Relaxed surfaces of TlSr6Ag3Te14 (P63/mcm)

Miller indices refer to the conventional cell with roughly a = 13.9 Å, c = 8.9 Å. A slab's termination, or an adsorbate's site, needn't be the most stable one. Unless it was free, the lattice is the bulk crystal's, which may come from another functional.

A (10-12) slab (18 Ag, 36 Sr, 84 Te and 6 Tl atoms), relaxed in r2SCAN+rVV10 with the first 82 atoms held:
144
Lattice="13.9484 0 0 0 25.8285 0 0 0 30.7416" pbc="T T F"
Ag 12.56 0.174 11.949
Te 1.335 0.26 11.917
Ag 8.362 13.088 11.949
Te 5.639 13.174 11.917
Te 2.343 7.092 11.972
Sr 11.842 12.897 12.021
Te 4.631 20.006 11.972
Sr 9.081 25.811 12.021
Sr 2.281 12.614 12.128
Sr 4.693 25.528 12.128
Te 4.686 3.165 13.062
Sr 6.8 10.174 13.051
Te 2.288 16.079 13.062
Sr 0.174 23.088 13.051
Tl 0 3.23 13.235
Te 10.328 9.904 13.153
Tl 6.974 16.145 13.235
Te 10.595 22.818 13.153
Te 3.354 9.472 13.316
Te 3.62 22.386 13.316
Te 9.262 3.296 13.407
Sr 13.774 9.202 13.418
Te 11.66 16.21 13.407
Sr 7.149 22.116 13.418
Sr 9.255 6.761 14.341
Sr 11.668 19.675 14.341
Sr 4.868 6.479 14.448
Sr 2.106 19.393 14.448
Ag 1.388 6.287 14.52
Te 9.317 12.283 14.497
Ag 5.586 19.201 14.52
Te 11.605 25.198 14.497
Te 12.613 6.201 14.553
Te 8.309 19.116 14.553
Te 0 12.378 14.659
Te 6.974 25.293 14.659
Te 4.631 12.414 14.843
Te 2.343 25.328 14.843
Te 2.67 4.038 15.371
Te 7.241 4.038 15.371
Ag 11.172 4.038 15.371
Te 4.304 16.952 15.371
Ag 9.751 16.952 15.371
Te 13.682 16.952 15.371
Te 2.343 8.577 15.899
Te 4.631 21.491 15.899
Te 6.974 8.612 16.083
Te 0 21.526 16.083
Ag 1.388 1.789 16.221
Te 12.613 1.875 16.189
Te 11.605 8.707 16.244
Ag 5.586 14.703 16.221
Te 8.309 14.789 16.189
Te 9.317 21.621 16.244
Sr 4.868 1.598 16.294
Sr 2.106 14.512 16.294
Sr 9.255 1.315 16.4
Sr 11.668 14.229 16.4
Te 9.262 4.78 17.334
Sr 7.149 11.789 17.323
Te 11.66 17.695 17.334
Sr 13.774 24.703 17.323
Te 3.62 11.519 17.425
Te 3.354 24.433 17.425
Tl 0 4.846 17.507
Tl 6.974 17.76 17.507
Te 10.595 11.087 17.589
Te 10.328 24.001 17.589
Te 4.686 4.911 17.679
Sr 0.174 10.817 17.691
Te 2.288 17.825 17.679
Sr 6.8 23.731 17.691
Sr 4.693 8.376 18.613
Sr 2.281 21.291 18.613
Sr 9.081 8.094 18.72
Sr 11.842 21.008 18.72
Te 2.343 0.984 18.769
Te 1.335 7.817 18.825
Ag 12.56 7.902 18.792
Te 4.631 13.899 18.769
Te 5.639 20.731 18.825
Ag 8.362 20.817 18.792
Te 11.566 5.584 7.939
Te 9.391 18.511 7.906
Te 10.496 7.883 9.098
Te 10.444 20.83 9.118
Te 4.763 1.933 9.18
Tl 7.011 14.681 9.224
Te 2.213 14.883 9.159
Sr 13.831 7.681 9.516
Sr 7.116 20.63 9.483
Te 5.59 17.592 9.94
Te 1.394 4.726 10.079
Ag 12.638 4.578 10.43
Sr 9.256 4.998 10.411
Sr 4.617 5.107 10.441
Ag 8.301 17.55 10.409
Sr 2.354 18.043 10.437
Sr 11.684 17.952 10.386
Te 0.034 10.783 10.588
Te 6.929 23.662 10.587
Te 9.334 10.762 10.692
Te 11.588 23.637 10.698
Te 9.766 15.275 10.944
Te 11.158 2.351 11.002
Te 6.784 2.476 11.017
Te 0.196 15.406 11.004
Ag 2.669 2.492 11.101
Ag 4.295 15.409 11.089
Te 11.546 6.998 11.764
Te 9.367 19.891 11.76
Te 6.949 6.969 11.868
Te 0.033 19.868 11.872
Te 6.949 1.107 18.874
Te 0.033 14.037 18.869
Te 11.546 1.079 18.978
Te 9.367 14.014 18.982
Ag 2.669 5.584 19.641
Te 6.784 5.6 19.724
Te 11.158 5.725 19.74
Te 0.196 18.499 19.738
Ag 4.295 18.495 19.652
Te 9.766 18.629 19.798
Te 11.588 10.268 20.043
Te 9.334 23.143 20.05
Te 6.929 10.243 20.154
Te 0.034 23.122 20.154
Sr 4.617 2.97 20.3
Sr 9.256 3.078 20.331
Ag 12.638 3.498 20.312
Sr 2.354 15.862 20.304
Ag 8.301 16.355 20.333
Sr 11.684 15.952 20.355
Te 1.394 3.35 20.663
Te 5.59 16.313 20.802
Sr 13.831 0.396 21.226
Sr 7.116 13.275 21.258
Tl 7.011 19.223 21.517
Te 10.496 0.193 21.643
Te 4.763 6.143 21.561
Te 10.444 13.075 21.624
Te 2.213 19.022 21.583
Te 11.566 2.493 22.803
Te 9.391 15.394 22.835

A (10-12) slab (18 Ag, 36 Sr, 84 Te and 6 Tl atoms), relaxed in r2SCAN+rVV10 with the first 62 atoms held:
144
Lattice="13.9484 0 0 0 25.8285 0 0 0 28.2162" pbc="T T F"
Te 4.686 3.165 11.799
Sr 6.8 10.174 11.788
Te 2.288 16.079 11.799
Sr 0.174 23.088 11.788
Te 10.328 9.904 11.89
Te 10.595 22.818 11.89
Tl 0 3.23 11.972
Tl 6.974 16.145 11.972
Te 9.262 3.296 12.145
Te 3.354 9.472 12.054
Te 11.66 16.21 12.145
Te 3.62 22.386 12.054
Sr 13.774 9.202 12.156
Sr 7.149 22.116 12.156
Sr 9.255 6.761 13.079
Sr 11.668 19.675 13.079
Sr 4.868 6.479 13.185
Te 9.317 12.283 13.235
Sr 2.106 19.393 13.185
Te 11.605 25.198 13.235
Te 12.613 6.201 13.29
Ag 1.388 6.287 13.258
Te 8.309 19.116 13.29
Ag 5.586 19.201 13.258
Te 0 12.378 13.396
Te 6.974 25.293 13.396
Te 4.631 12.414 13.58
Te 2.343 25.328 13.58
Te 2.67 4.038 14.108
Te 7.241 4.038 14.108
Ag 11.172 4.038 14.108
Te 4.304 16.952 14.108
Ag 9.751 16.952 14.108
Te 13.682 16.952 14.108
Te 2.343 8.577 14.636
Te 4.631 21.491 14.636
Te 6.974 8.612 14.82
Te 0 21.526 14.82
Te 12.613 1.875 14.926
Te 8.309 14.789 14.926
Sr 4.868 1.598 15.031
Ag 1.388 1.789 14.958
Te 11.605 8.707 14.981
Sr 2.106 14.512 15.031
Ag 5.586 14.703 14.958
Te 9.317 21.621 14.981
Sr 9.255 1.315 15.138
Sr 11.668 14.229 15.138
Te 9.262 4.78 16.072
Sr 7.149 11.789 16.06
Te 11.66 17.695 16.072
Sr 13.774 24.703 16.06
Tl 0 4.846 16.244
Te 3.62 11.519 16.162
Tl 6.974 17.76 16.244
Te 3.354 24.433 16.162
Te 10.595 11.087 16.326
Te 10.328 24.001 16.326
Te 4.686 4.911 16.417
Sr 0.174 10.817 16.428
Te 2.288 17.825 16.417
Sr 6.8 23.731 16.428
Te 11.12 6.712 7.43
Te 9.829 19.678 7.45
Tl 13.86 1.741 7.769
Te 4.821 2.011 7.85
Te 2.145 14.904 7.858
Sr 0.084 7.815 8.264
Sr 6.888 20.696 8.267
Te 1.395 4.718 8.437
Te 5.578 17.653 8.638
Ag 12.667 4.556 8.99
Ag 8.272 17.502 9.028
Te 2.146 24.006 9.139
Sr 4.631 5.155 9.152
Te 4.713 10.96 9.249
Sr 2.346 18.046 9.158
Sr 9.125 4.983 9.268
Te 13.944 10.785 9.325
Sr 11.778 17.872 9.276
Te 6.96 23.7 9.308
Te 9.316 10.702 9.437
Te 11.609 23.634 9.432
Te 11.087 2.374 9.529
Ag 2.708 2.566 9.652
Te 9.781 15.319 9.672
Ag 4.265 15.426 9.67
Te 6.773 2.463 9.782
Te 0.186 15.381 9.785
Te 11.651 6.827 10.329
Te 9.31 19.813 10.333
Te 1.246 0.415 10.494
Ag 8.414 13.108 10.547
Te 5.676 13.243 10.511
Ag 12.447 0.212 10.596
Te 6.928 6.949 10.638
Te 2.38 7.142 10.644
Te 0.041 19.872 10.629
Te 4.625 20.001 10.629
Sr 2.233 12.662 10.751
Sr 11.803 12.805 10.761
Sr 4.695 25.505 10.757
Sr 9.085 25.674 10.761
Sr 9.085 8.231 17.455
Sr 4.695 8.4 17.459
Sr 11.803 21.1 17.455
Sr 2.233 21.242 17.465
Te 2.38 0.934 17.572
Te 6.928 1.127 17.578
Ag 12.447 7.865 17.62
Te 4.625 13.904 17.587
Te 0.041 14.033 17.587
Te 1.246 7.661 17.722
Te 5.676 20.662 17.705
Ag 8.414 20.796 17.669
Te 11.651 1.249 17.887
Te 9.31 14.091 17.884
Te 6.773 5.613 18.435
Te 0.186 18.524 18.431
Ag 4.265 18.479 18.546
Te 9.781 18.585 18.545
Ag 2.708 5.51 18.564
Te 11.087 5.703 18.687
Te 11.609 10.271 18.784
Te 9.316 23.203 18.779
Sr 9.125 3.093 18.948
Te 6.96 10.205 18.908
Sr 11.778 16.032 18.941
Te 13.944 23.119 18.892
Te 4.713 22.944 18.967
Sr 4.631 2.921 19.064
Te 2.146 9.898 19.077
Sr 2.346 15.859 19.058
Ag 12.667 3.521 19.226
Ag 8.272 16.402 19.188
Te 5.578 16.252 19.578
Te 1.395 3.359 19.779
Sr 6.888 13.208 19.95
Sr 0.084 0.261 19.953
Te 4.821 6.066 20.367
Tl 13.86 6.335 20.448
Te 2.145 19.001 20.358
Te 11.12 1.364 20.786
Te 9.829 14.227 20.766

A (10-11) slab (12 Ag, 24 Sr, 56 Te and 4 Tl atoms), relaxed in r2SCAN+rVV10 with the first 37 atoms held:
96
Lattice="13.9484 0 0 6.9742 15.1445 0 0 0 29.9062" pbc="T T F"
Te 11.605 8.635 12.391
Te 6.974 8.721 12.557
Te 16.291 8.858 12.685
Sr 6.8 12.119 12.851
Te 10.328 11.889 13.025
Ag 2.776 4.132 13.164
Te 6.707 4.132 13.164
Te 11.278 4.132 13.164
Te 17.302 11.52 13.304
Sr 13.774 11.29 13.478
Te 9.317 14.551 13.644
Te 13.948 14.688 13.772
Te 18.579 14.773 13.938
Ag 12.56 2.214 14.615
Te 1.335 2.288 14.559
Sr 9.081 2.051 14.738
Te 4.686 5.398 14.839
Sr 4.693 1.81 14.92
Tl 13.948 5.51 14.986
Te 9.262 5.621 15.133
Sr 9.255 9.209 15.052
Sr 4.868 8.968 15.234
Te 12.613 8.731 15.412
Ag 15.337 8.805 15.357
Te 16.291 11.39 16.034
Te 6.974 11.476 16.2
Te 11.605 11.613 16.328
Sr 7.149 14.874 16.494
Te 17.569 14.643 16.668
Te 7.241 6.887 16.807
Ag 11.172 6.887 16.807
Te 16.619 6.887 16.807
Te 10.595 14.275 16.947
Sr 14.123 14.045 17.121
Te 11.605 2.161 17.287
Te 6.974 2.298 17.415
Te 2.343 2.384 17.581
Te 9.21 0.404 7.849
Tl 13.831 0.152 7.896
Te 12.671 3.203 7.905
Sr 9.432 3.782 8.247
Sr 4.82 3.738 8.505
Ag 15.266 3.387 8.726
Te 11.655 6.174 8.935
Te 16.291 5.945 8.972
Te 7.068 5.998 8.997
Te 2.911 1.168 9.074
Te 17.754 9.107 9.135
Sr 7.124 9.391 9.42
Te 7.198 1.405 9.494
Ag 11.284 1.453 9.543
Te 10.608 8.786 9.61
Te 18.731 11.677 9.765
Sr 14.272 8.776 9.917
Te 13.907 11.95 10.297
Te 9.252 12.086 10.418
Ag 8.456 14.816 10.897
Sr 16.309 14.002 11.039
Te 19.661 14.719 10.955
Sr 11.898 14.359 11.118
Tl 13.845 2.645 11.339
Te 9.343 2.683 11.356
Sr 4.692 6.628 11.435
Te 4.724 2.786 11.573
Ag 12.532 6.015 11.57
Sr 9.127 6.302 11.604
Te 15.259 5.934 11.752
Te 12.624 5.085 18.248
Sr 4.817 4.725 18.396
Ag 15.357 4.999 18.392
Te 9.272 8.25 18.434
Sr 9.237 4.4 18.543
Te 4.657 8.333 18.608
Tl 14.074 8.428 18.712
Sr 9.051 11.8 18.849
Sr 18.598 12.129 18.927
Te 15.277 11.447 18.956
Ag 12.547 11.352 19.069
Te 11.687 14.027 19.53
Te 7.028 14.206 19.665
Sr 13.674 2.233 20.057
Te 16.188 14.503 20.07
Te 3.342 2.25 20.318
Ag 16.604 9.581 20.437
Sr 6.815 1.605 20.543
Te 6.774 9.609 20.465
Te 11.058 9.767 20.737
Te 10.141 1.917 20.799
Te 6.895 5.014 20.992
Te 16.212 4.966 21.036
Te 11.626 5.057 20.984
Ag 12.635 7.602 21.268
Sr 9.136 7.278 21.484
Sr 4.543 7.254 21.729
Te 15.254 7.743 21.965
Te 18.703 10.616 22.098

A (10-11) slab (12 Ag, 24 Sr, 56 Te and 4 Tl atoms), relaxed in r2SCAN+rVV10 with the first 37 atoms held:
96
Lattice="13.9484 0 0 6.9742 15.1445 0 0 0 29.9062" pbc="T T F"
Te 11.605 8.635 12.391
Te 6.974 8.721 12.557
Te 16.291 8.858 12.685
Sr 6.8 12.119 12.851
Te 10.328 11.889 13.025
Ag 2.776 4.132 13.164
Te 6.707 4.132 13.164
Te 11.278 4.132 13.164
Te 17.302 11.52 13.304
Sr 13.774 11.29 13.478
Te 9.317 14.551 13.644
Te 13.948 14.688 13.772
Te 18.579 14.773 13.938
Ag 12.56 2.214 14.615
Te 1.335 2.288 14.559
Sr 9.081 2.051 14.738
Te 4.686 5.398 14.839
Sr 4.693 1.81 14.92
Tl 13.948 5.51 14.986
Te 9.262 5.621 15.133
Sr 9.255 9.209 15.052
Sr 4.868 8.968 15.234
Te 12.613 8.731 15.412
Ag 15.337 8.805 15.357
Te 16.291 11.39 16.034
Te 6.974 11.476 16.2
Te 11.605 11.613 16.328
Sr 7.149 14.874 16.494
Te 17.569 14.643 16.668
Te 7.241 6.887 16.807
Ag 11.172 6.887 16.807
Te 16.619 6.887 16.807
Te 10.595 14.275 16.947
Sr 14.123 14.045 17.121
Te 11.605 2.161 17.287
Te 6.974 2.298 17.415
Te 2.343 2.384 17.581
Tl 13.881 0.252 7.927
Te 9.24 0.415 7.876
Te 12.682 3.231 7.918
Sr 9.429 3.797 8.248
Sr 4.795 3.828 8.422
Ag 15.282 3.602 8.734
Te 16.467 6.053 8.682
Te 11.658 6.189 8.92
Te 7.098 6.028 9
Te 2.867 1.278 9.166
Te 17.756 9.165 9.195
Sr 7.137 9.387 9.447
Te 7.185 1.428 9.472
Ag 11.293 1.498 9.576
Te 10.61 8.797 9.623
Sr 14.312 8.627 9.883
Te 18.679 11.695 9.94
Te 13.926 11.9 10.302
Te 9.254 12.104 10.422
Ag 8.442 14.831 10.921
Te 19.651 14.781 11.019
Sr 16.257 14.044 11.068
Sr 11.911 14.349 11.084
Tl 13.926 2.775 11.31
Te 9.328 2.698 11.365
Sr 4.612 6.569 11.372
Te 4.711 2.809 11.531
Ag 12.513 5.988 11.532
Sr 9.12 6.31 11.612
Te 15.162 6.074 12.134
Te 12.641 5.11 18.262
Sr 4.824 4.726 18.383
Ag 15.378 5.003 18.41
Te 9.261 8.253 18.418
Sr 9.242 4.411 18.528
Te 4.637 8.33 18.597
Tl 14.078 8.444 18.68
Sr 9.056 11.796 18.851
Sr 18.636 12.094 18.891
Te 15.29 11.485 18.991
Ag 12.554 11.367 19.064
Te 11.684 14.043 19.537
Te 7.027 14.205 19.667
Sr 13.7 2.235 20.041
Te 16.222 14.505 20.017
Te 3.352 2.245 20.329
Ag 16.617 9.578 20.423
Sr 6.809 1.618 20.536
Te 6.78 9.616 20.465
Te 10.132 1.895 20.821
Te 11.081 9.795 20.758
Te 6.917 5.017 20.983
Te 16.231 4.965 21.049
Te 11.652 5.086 20.952
Ag 12.662 7.634 21.254
Sr 9.146 7.31 21.466
Sr 4.564 7.258 21.721
Te 15.274 7.748 21.969
Te 18.703 10.615 22.097

A (11-22) slab (18 Ag, 36 Sr, 84 Te and 6 Tl atoms), relaxed in r2SCAN+rVV10 with the first 74 atoms held:
144
Lattice="16.6732 0 0 0 24.1593 0 0 0 29.9047" pbc="T T F"
Te 5.491 12.08 12.231
Ag 9.919 2.404 12.281
Te 5.445 4.058 12.261
Te 1.538 9.767 12.31
Te 1.538 14.392 12.31
Te 5.445 20.101 12.261
Ag 9.919 21.755 12.281
Te 14.03 0 12.539
Te 13.984 8.021 12.57
Te 13.984 16.138 12.57
Sr 0.567 6.559 12.946
Te 8.981 12.08 12.896
Sr 0.567 17.6 12.946
Sr 8.612 5.52 13.137
Sr 8.612 18.639 13.137
Te 0.198 0 13.188
Te 11.868 4.058 13.514
Te 11.822 12.08 13.545
Te 11.868 20.101 13.514
Te 7.641 2.313 13.773
Te 3.733 8.021 13.823
Ag 15.933 9.675 13.802
Ag 15.933 14.484 13.802
Te 3.733 16.138 13.823
Te 7.641 21.847 13.773
Te 3.687 0 13.853
Sr 6.996 9.471 14.196
Sr 6.996 14.689 14.196
Sr 15.186 2.911 14.291
Sr 15.186 21.248 14.291
Te 14.86 12.08 14.505
Ag 6.435 0 14.563
Te 14.289 6.271 14.879
Te 14.289 17.888 14.879
Tl 10.009 0 14.952
Te 1.672 4.027 14.952
Te 5.729 6.271 15.025
Te 10.009 8.053 14.952
Tl 1.672 12.08 14.952
Te 10.009 16.106 14.952
Te 5.729 17.888 15.025
Te 1.672 20.133 14.952
Ag 13.583 0 15.342
Te 5.157 12.08 15.4
Sr 4.831 2.911 15.613
Sr 4.831 21.248 15.613
Sr 13.022 9.471 15.709
Sr 13.022 14.689 15.709
Te 16.33 0 16.051
Te 12.377 2.313 16.131
Te 16.284 8.021 16.082
Ag 4.085 9.675 16.102
Ag 4.085 14.484 16.102
Te 16.284 16.138 16.082
Te 12.377 21.847 16.131
Te 8.15 4.058 16.39
Te 8.196 12.08 16.36
Te 8.15 20.101 16.39
Te 3.146 0 16.717
Sr 11.406 5.52 16.767
Sr 11.406 18.639 16.767
Sr 2.777 6.559 16.958
Te 11.037 12.08 17.009
Sr 2.777 17.6 16.958
Te 6.033 8.021 17.335
Te 6.033 16.138 17.335
Te 5.987 0 17.365
Ag 10.098 2.404 17.623
Te 14.572 4.058 17.644
Te 1.806 9.767 17.594
Te 1.806 14.392 17.594
Te 14.572 20.101 17.644
Ag 10.098 21.755 17.623
Te 14.526 12.08 17.674
Te 7.475 2.265 8.405
Te 7.475 21.894 8.405
Ag 9.052 0 8.499
Te 3.427 12.08 8.718
Te 3.389 4.213 8.776
Te 3.389 19.946 8.776
Te 11.794 0 8.918
Sr 6.558 5.263 9.427
Te 6.116 12.08 9.373
Sr 6.558 18.896 9.427
Ag 5.15 2.212 9.865
Ag 5.15 21.947 9.865
Te 9.511 3.968 9.957
Te 9.511 20.192 9.957
Sr 12.95 2.813 10.613
Sr 12.95 21.346 10.613
Te 3.735 0 10.72
Sr 4.497 9.327 10.697
Sr 4.497 14.832 10.697
Tl 7.169 0 10.996
Te 3.457 5.935 10.966
Te 3.457 18.224 10.966
Te 11.459 5.852 11.224
Te 7.523 8.012 11.165
Te 7.523 16.147 11.165
Te 11.459 18.307 11.224
Te 15.884 4.017 11.303
Te 15.884 20.142 11.303
Tl 15.964 12.08 11.423
Ag 2.718 12.08 11.488
Te 10.971 0 11.576
Sr 2.139 2.687 11.857
Sr 2.139 21.472 11.857
Sr 10.623 9.228 12.043
Sr 10.623 14.931 12.043
Sr 9.394 9.228 17.862
Sr 9.394 14.931 17.862
Sr 1.205 2.687 18.048
Sr 1.205 21.472 18.048
Te 9.046 0 18.328
Ag 0.627 12.08 18.416
Tl 4.053 12.08 18.481
Te 4.133 4.017 18.602
Te 4.133 20.142 18.602
Te 8.558 5.852 18.681
Te 12.495 8.012 18.74
Te 12.495 16.147 18.74
Te 8.558 18.307 18.681
Tl 12.848 0 18.908
Te 16.561 5.935 18.938
Te 16.561 18.224 18.938
Te 16.283 0 19.185
Sr 15.521 9.327 19.208
Sr 15.521 14.832 19.208
Sr 7.067 2.813 19.292
Sr 7.067 21.346 19.292
Te 10.507 3.968 19.947
Te 10.507 20.192 19.947
Ag 14.867 2.212 20.04
Ag 14.867 21.947 20.04
Sr 13.46 5.263 20.478
Te 13.902 12.08 20.531
Sr 13.46 18.896 20.478
Te 8.224 0 20.987
Te 16.629 4.213 21.128
Te 16.629 19.946 21.128
Te 16.59 12.08 21.187
Ag 10.965 0 21.406
Te 12.543 2.265 21.5
Te 12.543 21.894 21.5

A (0001) slab (12 Ag, 24 Sr, 56 Te and 4 Tl atoms), relaxed in r2SCAN+rVV10 with the first 57 atoms held:
96
Lattice="13.9484 0 0 -6.9742 12.0796 0 0 0 33.4844" pbc="T T F"
Te 4.686 0 12.083
Te -2.343 4.058 12.083
Te 4.631 8.021 12.083
Tl 0 0 12.267
Te 6.974 4.027 12.267
Te 0 8.053 12.267
Te 9.262 0 12.452
Te 2.343 4.058 12.452
Te -4.631 8.021 12.452
Te 2.67 0 14.551
Te 7.241 0 14.551
Ag 11.172 0 14.551
Te -1.335 2.313 14.551
Ag 1.388 2.404 14.551
Sr 4.868 2.609 14.551
Sr 9.255 2.911 14.551
Sr -0.174 5.52 14.551
Te 3.354 5.809 14.551
Te -3.62 6.271 14.551
Sr 6.8 6.559 14.551
Sr 2.281 9.169 14.551
Sr -2.106 9.471 14.551
Ag -5.586 9.675 14.551
Te 5.639 9.767 14.551
Te 9.262 0 16.65
Te 2.343 4.058 16.65
Te -4.631 8.021 16.65
Tl 0 0 16.834
Te 6.974 4.027 16.834
Te 0 8.053 16.834
Te 4.686 0 17.019
Te -2.343 4.058 17.019
Te 4.631 8.021 17.019
Ag 2.776 0 19.118
Te 6.707 0 19.118
Te 11.278 0 19.118
Te 1.335 2.313 19.118
Ag -1.388 2.404 19.118
Sr 9.081 2.609 19.118
Sr 4.693 2.911 19.118
Sr 0.174 5.52 19.118
Te -3.354 5.809 19.118
Te 3.62 6.271 19.118
Sr 7.149 6.559 19.118
Sr -2.281 9.169 19.118
Sr 2.106 9.471 19.118
Ag 5.586 9.675 19.118
Te -5.639 9.767 19.118
Te 4.686 0 21.217
Te -2.343 4.058 21.217
Te 4.631 8.021 21.217
Tl 0 0 21.402
Te 6.974 4.027 21.402
Te 0 8.053 21.402
Te 9.262 0 21.586
Te 2.343 4.058 21.586
Te -4.631 8.021 21.586
Te 4.76 0 8.016
Te 6.974 4.027 7.963
Te -2.38 4.122 8.016
Te 4.594 7.958 8.016
Te 0 8.053 7.963
Tl 0 0 8.078
Sr 9.073 2.709 9.923
Sr 4.783 2.868 9.923
Sr 0.092 5.576 9.923
Sr 7.066 6.503 9.923
Sr -2.191 9.212 9.923
Sr 2.099 9.371 9.923
Ag 2.707 0 9.986
Te 6.734 0 9.958
Te 11.143 0 9.959
Ag -1.354 2.345 9.986
Te 1.403 2.429 9.959
Te -3.367 5.832 9.958
Te 3.607 6.248 9.958
Te -5.572 9.65 9.959
Ag 5.62 9.735 9.986
Sr 4.629 2.611 23.476
Sr 9.373 2.704 23.476
Sr -0.054 5.315 23.476
Sr 6.92 6.765 23.476
Sr 2.399 9.376 23.476
Sr -2.345 9.469 23.476
Ag 11.293 0 23.637
Ag 1.328 2.3 23.637
Ag -5.646 9.78 23.637
Te 7.048 0 23.837
Te 3.45 5.976 23.837
Te -3.524 6.104 23.837
Te 2.772 0 23.903
Te -1.386 2.401 23.903
Te 5.588 9.679 23.903
Te 9.166 0 25.669
Te 2.391 4.141 25.669
Te -4.583 7.938 25.669

A (20-21) slab (18 Ag, 36 Sr, 84 Te and 6 Tl atoms), relaxed in r2SCAN+rVV10 with the first 58 atoms held:
144
Lattice="13.9484 0 0 6.9742 21.9014 0 0 0 30.4125" pbc="T T F"
Te 6.974 17.46 11.898
Sr 13.774 20.188 11.912
Ag 12.56 14.66 11.992
Te 16.291 17.631 11.974
Te 15.284 14.61 12.069
Te 9.262 11.275 12.636
Tl 13.948 11.429 12.738
Te 4.686 11.583 12.84
Te 12.613 8.249 13.408
Te 11.605 5.227 13.503
Ag 15.337 8.198 13.484
Sr 14.123 2.67 13.564
Te 6.974 5.399 13.578
Te 2.343 5.535 13.706
Sr 4.868 8.085 13.655
Te 10.595 2.511 13.805
Sr 9.255 7.919 13.907
Te 6.707 13.334 13.998
Te 11.278 13.334 13.998
Ag 16.725 13.334 13.998
Sr 9.255 18.749 14.088
Te 3.62 2.256 14.19
Sr 18.816 18.583 14.34
Te 16.291 21.133 14.289
Sr 7.149 2.097 14.431
Te 6.974 21.27 14.417
Ag 15.337 18.47 14.511
Te 11.605 21.441 14.493
Te 12.613 18.419 14.588
Te 18.635 15.085 15.155
Tl 13.948 15.239 15.257
Te 9.262 15.393 15.359
Te 15.284 12.059 15.927
Te 16.291 9.037 16.022
Ag 12.56 12.008 16.003
Sr 13.774 6.48 16.083
Te 6.974 9.208 16.097
Te 11.605 9.345 16.225
Sr 9.081 11.895 16.174
Te 3.354 6.321 16.324
Sr 4.693 11.728 16.426
Te 7.241 17.144 16.517
Ag 11.172 17.144 16.517
Te 16.619 17.144 16.517
Sr 11.668 0.658 16.607
Te 10.328 6.066 16.709
Te 4.631 3.041 16.808
Sr 2.106 0.491 16.859
Te 13.948 3.178 16.936
Ag 5.586 0.378 17.03
Te 9.317 3.349 17.012
Sr 6.8 5.907 16.95
Te 8.309 0.328 17.107
Te 9.262 18.895 17.674
Tl 13.948 19.049 17.776
Te 18.635 19.203 17.878
Te 12.613 15.868 18.446
Ag 15.337 15.818 18.522
Tl 13.78 4.285 7.778
Te 4.873 3.758 7.915
Te 12.432 1.425 8.04
Te 18.826 19.427 8.29
Ag 0.964 0.625 8.601
Te 17.792 16.817 8.581
Sr 7.154 17.05 8.72
Te 13.944 19.902 8.671
Te 9.246 20.094 8.723
Te 11.083 5.712 8.771
Ag 2.989 5.5 8.929
Te 6.828 5.583 8.921
Sr 4.876 0.513 8.965
Sr 16.525 21.865 9.027
Te 10.625 16.536 9.124
Te 12.556 10.707 9.261
Sr 9.368 11.309 9.385
Te 7.023 13.648 9.414
Te 11.625 13.803 9.41
Sr 14.225 16.715 9.396
Te 16.319 13.749 9.451
Sr 4.865 11.167 9.692
Ag 15.115 11.334 9.903
Te 4.78 7.408 9.981
Tl 13.591 7.637 10.094
Te 9.318 7.685 10.18
Te 15.223 4.535 10.808
Te 2.222 1.673 10.938
Ag 12.457 4.622 10.886
Te 11.657 1.817 11.009
Sr 6.693 20.814 11.017
Te 7.12 1.594 11.106
Sr 9.147 4.336 11.214
Te 16.571 9.415 11.308
Te 10.22 20.698 11.319
Sr 4.797 4.133 11.379
Te 7.262 9.497 11.448
Ag 11.275 9.57 11.422
Sr 18.691 15.049 11.55
Te 17.379 20.274 11.723
Sr 9.128 14.801 11.8
Te 11.627 17.332 11.782
Te 11.552 12.853 18.507
Te 6.921 12.979 18.513
Sr 14.103 10.218 18.562
Sr 18.751 15.684 18.718
Te 10.498 10.191 18.777
Te 16.259 13.154 18.756
Sr 9.178 15.418 18.965
Sr 2.149 4.432 19.135
Ag 16.627 20.924 19.093
Te 20.621 20.973 19.059
Te 3.711 9.767 19.178
Te 11.294 21.057 19.178
Sr 11.728 4.26 19.295
Te 13.791 6.967 19.389
Te 4.734 6.846 19.547
Sr 7.236 9.62 19.519
Ag 8.424 4.008 19.622
Te 9.218 6.775 19.596
Te 5.671 4.01 19.718
Te 11.491 0.974 20.368
Tl 7.322 0.998 20.474
Te 2.104 1.151 20.503
Ag 12.756 19.173 20.596
Sr 9.038 19.325 20.806
Te 11.573 16.749 21.029
Sr 13.621 13.735 21.096
Te 16.261 16.708 21.096
Te 6.907 16.816 21.086
Sr 18.532 19.196 21.125
Te 15.328 19.748 21.22
Te 17.254 13.945 21.384
Ag 3.9 3.041 21.52
Sr 16.037 8.034 21.534
Sr 11.366 8.616 21.495
Te 14.014 2.968 21.568
Te 9.756 2.839 21.705
Sr 6.766 13.382 21.726
Te 4.658 10.361 21.774
Te 13.955 10.565 21.803
Ag 5.956 7.925 21.899
Te 10.054 13.672 21.916
Te 9.075 11.028 22.171
Te 8.477 7.259 22.401
Te 2.044 4.786 22.577
